Relaxed structures: Fm-3m Co2MnGa(100) on F-43m GaAs(100)

2 cells of Co2MnGa(100) on 2 of GaAs(100), with [010] along [001]; the film is strained by −0.2% and −0.2% in the plane and +0.2% along its normal. The learned potential PET-MAD placed the film on the substrate, for up to three pairs of terminations. DFT then relaxed up to 6 Å on each side of the interface, with the rest of the substrate held and the rest of the film rigid, and the same atoms of each slab alone.

The interface (16 As, 20 Co, 26 Ga and 10 Mn atoms), relaxed in r2SCAN+rVV10:
72
Lattice="3.9949 3.9949 0 -3.9949 3.9949 0 0 0 50.4" pbc="T T F"
As 0.002 5.972 7.039
Ga -1.498 5.989 8.824
Ga 1.494 5.989 8.831
As -1.999 3.994 10.151
As 1.998 3.991 10.152
Ga 0 0.022 11.584
Ga -0.001 3.974 11.583
As 0 1.998 12.999
As 0 5.992 12.999
Ga -1.998 1.998 14.411
Ga 1.998 1.998 14.411
As -1.998 3.995 15.823
As 1.997 3.995 15.823
Ga 0 0 17.236
Ga 0 3.995 17.236
As 0 1.998 18.648
As 0 5.992 18.648
Ga -1.998 1.998 20.061
Ga 1.998 1.998 20.061
As -1.998 3.995 21.473
As 1.997 3.995 21.473
Ga 0 0 22.886
Ga 0 3.995 22.886
As 0.041 1.997 24.268
As -0.027 5.993 24.321
Ga -1.951 1.998 25.635
Ga 1.959 1.998 25.793
As -2.057 3.902 27.132
As 1.938 4.088 27.132
Ga -0.141 4.443 28.596
Ga -0.142 7.543 28.597
As 1.207 1.998 29.426
Co -0.642 5.992 30.343
Co -0.914 1.997 30.416
Co -2.588 3.879 30.462
Co 1.407 4.112 30.462
Mn 1.31 1.998 31.94
Ga -0.642 4.015 31.925
Ga 3.353 3.975 31.925
Mn 1.28 5.993 31.99
Co -0.688 1.998 33.34
Co -2.674 4.003 33.357
Co 1.321 3.988 33.357
Co -0.697 5.993 33.368
Ga 1.307 1.998 34.783
Mn -0.681 3.992 34.773
Mn 3.314 3.999 34.773
Ga 1.314 5.993 34.78
Co -0.683 1.998 36.198
Co -2.68 3.995 36.198
Co 1.315 3.995 36.198
Co -0.683 5.993 36.198
Mn 1.315 1.998 37.615
Ga -0.683 3.995 37.615
Ga 3.312 3.995 37.615
Mn 1.315 5.993 37.615
Co -0.683 1.998 39.033
Co -2.68 3.995 39.033
Co 1.315 3.995 39.033
Co -0.683 5.993 39.033
Ga 1.315 1.998 40.451
Mn -0.683 3.995 40.451
Mn 3.312 3.995 40.451
Ga 1.315 5.993 40.451
Co -0.683 1.998 41.869
Co -2.68 3.995 41.869
Co 1.315 3.995 41.869
Co -0.683 5.993 41.869
Mn 1.315 1.998 43.287
Ga -0.683 3.995 43.287
Ga 3.312 3.995 43.287
Mn 1.315 5.993 43.287

The strained slab of Fm-3m Co2MnGa(100) alone (20 Co, 10 Ga and 10 Mn atoms), relaxed in r2SCAN+rVV10:
40
Lattice="3.9949 3.9949 0 -3.9949 3.9949 0 0 0 25.92" pbc="T T F"
Co -1.151 1.979 6.425
Co -3.148 3.977 6.425
Co 0.847 3.977 6.425
Co -1.151 5.974 6.425
Mn 0.847 1.979 8
Ga -1.151 3.976 7.972
Ga 2.844 3.976 7.972
Mn 0.847 5.974 8
Co -1.151 1.979 9.421
Co -3.148 3.977 9.421
Co 0.847 3.977 9.421
Co -1.151 5.974 9.421
Ga 0.847 1.979 10.839
Mn -1.151 3.976 10.819
Mn 2.844 3.976 10.82
Ga 0.847 5.974 10.839
Co -1.151 1.979 12.251
Co -3.148 3.977 12.251
Co 0.847 3.977 12.251
Co -1.151 5.974 12.251
Mn 0.847 1.979 13.669
Ga -1.151 3.977 13.669
Ga 2.844 3.977 13.669
Mn 0.847 5.974 13.669
Co -1.151 1.979 15.087
Co -3.148 3.977 15.087
Co 0.847 3.977 15.087
Co -1.151 5.974 15.087
Ga 0.847 1.979 16.505
Mn -1.151 3.977 16.505
Mn 2.844 3.977 16.505
Ga 0.847 5.974 16.505
Co -1.151 1.979 17.922
Co -3.148 3.977 17.922
Co 0.847 3.977 17.922
Co -1.151 5.974 17.922
Mn 0.847 1.979 19.34
Ga -1.151 3.977 19.34
Ga 2.844 3.977 19.34
Mn 0.847 5.974 19.34

The interface (16 As, 20 Co, 26 Ga and 10 Mn atoms), relaxed in r2SCAN+rVV10:
72
Lattice="3.9949 3.9949 0 -3.9949 3.9949 0 0 0 50.4" pbc="T T F"
Ga -3.994 3.994 7.585
As -0.006 2.286 7.68
As -0.003 5.702 7.679
Ga 1.994 1.995 9.187
Ga 1.993 5.991 9.186
As -2 3.992 10.635
As 1.999 3.991 10.634
Ga 0 0 12.042
Ga 0 3.995 12.042
As 0 1.998 13.455
As 0 5.992 13.455
Ga -1.998 1.998 14.867
Ga 1.998 1.998 14.867
As -1.998 3.995 16.28
As 1.997 3.995 16.28
Ga 0 0 17.692
Ga 0 3.995 17.692
As 0 1.998 19.104
As 0 5.992 19.104
Ga -1.998 1.998 20.517
Ga 1.998 1.998 20.517
As -1.998 3.995 21.929
As 1.997 3.995 21.929
Ga 0 3.994 23.334
Ga 0 0 23.353
As 0 2.011 24.758
As 0 5.978 24.757
Ga -1.998 1.997 26.179
Ga 1.997 1.997 26.179
As -2.252 3.995 27.588
As 2.251 3.995 27.588
Ga 0 3.995 28.489
Mn -2.064 3.994 30.126
Mn 2.063 3.994 30.126
Ga -0.001 1.947 30.257
Ga -0.001 6.042 30.257
Co 1.997 1.997 31.604
Co -0.001 3.994 31.559
Co 3.994 3.994 31.625
Co 1.997 5.992 31.604
Mn -0.001 2.006 33.037
Ga -1.988 3.994 33.03
Ga 1.987 3.994 33.03
Mn -0.001 5.982 33.037
Co 1.997 1.997 34.448
Co 3.994 3.994 34.446
Co 1.997 5.992 34.448
Co -0.001 3.994 34.454
Ga -0.001 1.997 35.869
Mn -1.998 3.994 35.869
Mn 1.997 3.994 35.869
Ga -0.001 5.992 35.869
Co 1.997 1.997 37.287
Co -0.001 3.994 37.287
Co 3.994 3.994 37.287
Co 1.997 5.992 37.287
Mn -0.001 1.997 38.705
Ga -1.998 3.994 38.705
Ga 1.997 3.994 38.705
Mn -0.001 5.992 38.705
Co 1.997 1.997 40.122
Co -0.001 3.994 40.122
Co 3.994 3.994 40.122
Co 1.997 5.992 40.122
Ga -0.001 1.997 41.54
Mn -1.998 3.994 41.54
Mn 1.997 3.994 41.54
Ga -0.001 5.992 41.54
Co 1.997 1.997 42.958
Co -0.001 3.994 42.958
Co 3.994 3.994 42.958
Co 1.997 5.992 42.958

The strained slab of Fm-3m Co2MnGa(100) alone (20 Co, 10 Ga and 10 Mn atoms), relaxed in r2SCAN+rVV10:
40
Lattice="3.9949 3.9949 0 -3.9949 3.9949 0 0 0 25.92" pbc="T T F"
Mn -2.002 3.994 6.533
Mn 1.993 3.994 6.533
Ga -0.004 1.996 6.651
Ga -0.004 5.991 6.651
Co 1.994 1.996 7.959
Co -0.004 3.994 7.959
Co 3.991 3.994 7.959
Co 1.994 5.991 7.959
Mn -0.004 1.996 9.424
Ga -2.002 3.994 9.41
Ga 1.993 3.994 9.41
Mn -0.004 5.991 9.424
Co 1.993 1.996 10.829
Co -0.004 3.994 10.829
Co 3.991 3.994 10.829
Co 1.993 5.991 10.829
Ga -0.004 1.996 12.251
Mn -2.002 3.994 12.251
Mn 1.994 3.994 12.251
Ga -0.004 5.991 12.251
Co 1.994 1.996 13.669
Co -0.004 3.994 13.669
Co 3.991 3.994 13.669
Co 1.993 5.991 13.669
Mn -0.004 1.996 15.087
Ga -2.002 3.994 15.087
Ga 1.994 3.994 15.087
Mn -0.004 5.991 15.087
Co 1.994 1.996 16.505
Co -0.004 3.994 16.505
Co 3.991 3.994 16.505
Co 1.993 5.991 16.505
Ga -0.004 1.996 17.922
Mn -2.002 3.994 17.922
Mn 1.994 3.994 17.922
Ga -0.004 5.991 17.922
Co 1.994 1.996 19.34
Co -0.004 3.994 19.34
Co 3.991 3.994 19.34
Co 1.993 5.991 19.34

The interface (16 As, 20 Co, 26 Ga and 10 Mn atoms), relaxed in r2SCAN+rVV10:
72
Lattice="3.9949 3.9949 0 -3.9949 3.9949 0 0 0 50.4" pbc="T T F"
Ga -3.994 3.994 7.678
As -0.006 2.286 7.773
As -0.003 5.702 7.773
Ga 1.994 1.995 9.28
Ga 1.993 5.991 9.28
As -2 3.992 10.728
As 1.999 3.991 10.727
Ga 0 0 12.135
Ga 0 3.995 12.135
As 0 1.998 13.548
As 0 5.992 13.548
Ga -1.998 1.998 14.96
Ga 1.998 1.998 14.96
As -1.998 3.995 16.373
As 1.997 3.995 16.373
Ga 0 0 17.785
Ga 0 3.995 17.785
As 0 1.998 19.198
As 0 5.992 19.198
Ga -1.998 1.998 20.61
Ga 1.998 1.998 20.61
As -1.998 3.995 22.023
As 1.997 3.995 22.023
Ga 0 3.997 23.416
Ga 0 7.987 23.451
As 0 2.024 24.838
As 0 5.964 24.846
Ga -2.003 5.985 26.273
Ga 2.002 5.985 26.273
As -2.247 3.987 27.707
As 2.246 3.987 27.708
Ga -0.001 4.039 28.81
Co -0.002 6.42 29.847
Co -0.002 1.671 29.872
Co -2.137 4.041 30.064
Co 2.132 4.041 30.064
Mn -0.003 4.044 31.417
Ga -2.004 2.043 31.518
Ga 1.999 2.043 31.518
Mn -0.002 0.043 31.686
Co -1.969 4.04 32.939
Co 1.964 4.041 32.939
Co -0.002 2.07 32.954
Co -0.003 6.012 32.959
Ga -0.003 0.046 34.382
Mn -1.999 2.043 34.374
Mn 1.994 2.043 34.375
Ga -0.003 4.04 34.396
Co -0.003 2.043 35.8
Co -2 4.04 35.8
Co 1.995 4.04 35.8
Co -0.003 6.038 35.8
Mn -0.003 0.045 37.218
Ga -2 2.043 37.218
Ga 1.995 2.043 37.218
Mn -0.003 4.04 37.218
Co -0.003 2.043 38.635
Co -2 4.04 38.635
Co 1.995 4.04 38.635
Co -0.003 6.038 38.635
Ga -0.003 0.045 40.053
Mn -2 2.043 40.053
Mn 1.995 2.043 40.053
Ga -0.003 4.04 40.053
Co -0.003 2.043 41.471
Co -2 4.04 41.471
Co 1.995 4.04 41.471
Co -0.003 6.038 41.471
Mn -0.003 0.045 42.889
Ga -2 2.043 42.889
Ga 1.995 2.043 42.889
Mn -0.003 4.04 42.889
